Relaxed surfaces of Sc6SSe5 (C2/m)

Miller indices refer to the conventional cell with roughly a = 6.6 Å, b = 11.5 Å, c = 6.6 Å, beta = 109.5°. A slab's termination, or an adsorbate's site, needn't be the most stable one. Unless it was free, the lattice is the bulk crystal's, which may come from another functional.

A (10-1) slab (4 S, 24 Sc and 20 Se atoms), relaxed in r2SCAN:
48
Lattice="7.699 0 0 0 11.5413 0 0 0 23.5301" pbc="T T F"
Se 5.764 1.917 7.441
Se 5.764 9.625 7.441
Se 1.934 1.974 7.48
S 5.797 5.771 7.533
Se 1.934 9.567 7.48
Se 1.931 5.771 7.586
Sc 3.827 0 7.901
Sc 3.999 3.989 7.912
Sc 7.572 3.955 7.907
Sc 3.999 7.553 7.912
Sc 7.572 7.586 7.907
Sc 0.025 0 7.987
Sc 5.759 5.771 10.141
Sc 1.768 1.757 10.231
Sc 5.907 1.779 10.222
Sc 1.768 9.785 10.231
Sc 5.907 9.763 10.222
Se 3.849 0 10.516
S 7.676 0 10.482
Se 0.003 3.847 10.522
Se 3.849 3.774 10.506
Sc 1.952 5.771 10.458
Se 0.003 7.694 10.522
Se 3.849 7.767 10.506
Se 1.928 1.924 13.008
Se 5.781 1.997 13.024
S 1.955 5.771 13.048
Se 5.782 5.771 13.014
Se 5.781 9.544 13.024
Se 1.928 9.618 13.008
Sc 7.678 0 13.072
Sc 0.164 4.014 13.299
Sc 3.723 3.992 13.308
Sc 0.164 7.527 13.299
Sc 3.723 7.549 13.308
Sc 3.872 0 13.389
Sc 1.906 5.771 15.543
Sc 2.058 1.815 15.623
Sc 5.631 1.782 15.618
Sc 5.804 5.771 15.629
Sc 2.058 9.726 15.623
Sc 5.631 9.759 15.618
Se 0.001 0 15.944
S 3.833 0 15.997
Se 7.696 3.796 16.05
Se 3.866 3.854 16.089
Se 3.866 7.687 16.089
Se 7.696 7.745 16.05

A (131) slab (4 S, 24 Sc and 20 Se atoms), relaxed in r2SCAN:
48
Lattice="8.5981 0 0 3.406 10.3023 0 0 0 23.5788" pbc="T T F"
Se 5.142 6.871 7.427
Se 8.594 0.018 7.454
S 6.849 3.44 7.542
Se 1.722 5.139 7.477
Se 8.547 8.604 7.502
Se 3.398 1.726 7.648
Sc 6.073 1.022 7.93
Sc 9.249 2.647 7.93
Sc 4.447 4.251 7.933
Sc 7.67 5.841 7.907
Sc 5.95 9.429 7.934
Sc 11.141 7.735 7.987
Sc 6.873 3.462 10.147
Sc 10.333 5.344 10.25
Sc 4.963 6.941 10.21
Sc 3.357 10.136 10.239
Sc 8.769 8.518 10.252
Se 6.026 0.864 10.547
Sc 3.446 1.738 10.516
Se 9.448 2.587 10.539
Se 7.67 6.042 10.523
S 2.565 7.731 10.479
Se 6.034 9.439 10.543
Se 4.281 4.32 10.556
Se 8.551 0.029 13.035
Se 1.707 5.148 13.023
Se 5.137 6.882 13.04
Se 8.559 8.604 13.032
S 3.422 1.737 13.1
Se 6.915 3.426 13.055
Sc 11.139 7.73 13.062
Sc 5.816 0.95 13.327
Sc 4.252 4.124 13.329
Sc 6.036 9.635 13.34
Sc 1.024 2.528 13.369
Sc 7.712 6.006 13.432
Sc 0.037 0.039 15.645
Sc 3.445 1.733 15.591
Sc 10.139 5.217 15.646
Sc 5.336 6.821 15.649
Sc 8.513 8.446 15.648
Sc 6.915 3.627 15.672
Se 2.59 7.742 15.931
S 7.737 6.029 16.037
Se 6.038 0.865 16.077
Se 4.265 4.329 16.102
Se 5.992 9.45 16.125
Se 9.443 2.597 16.151
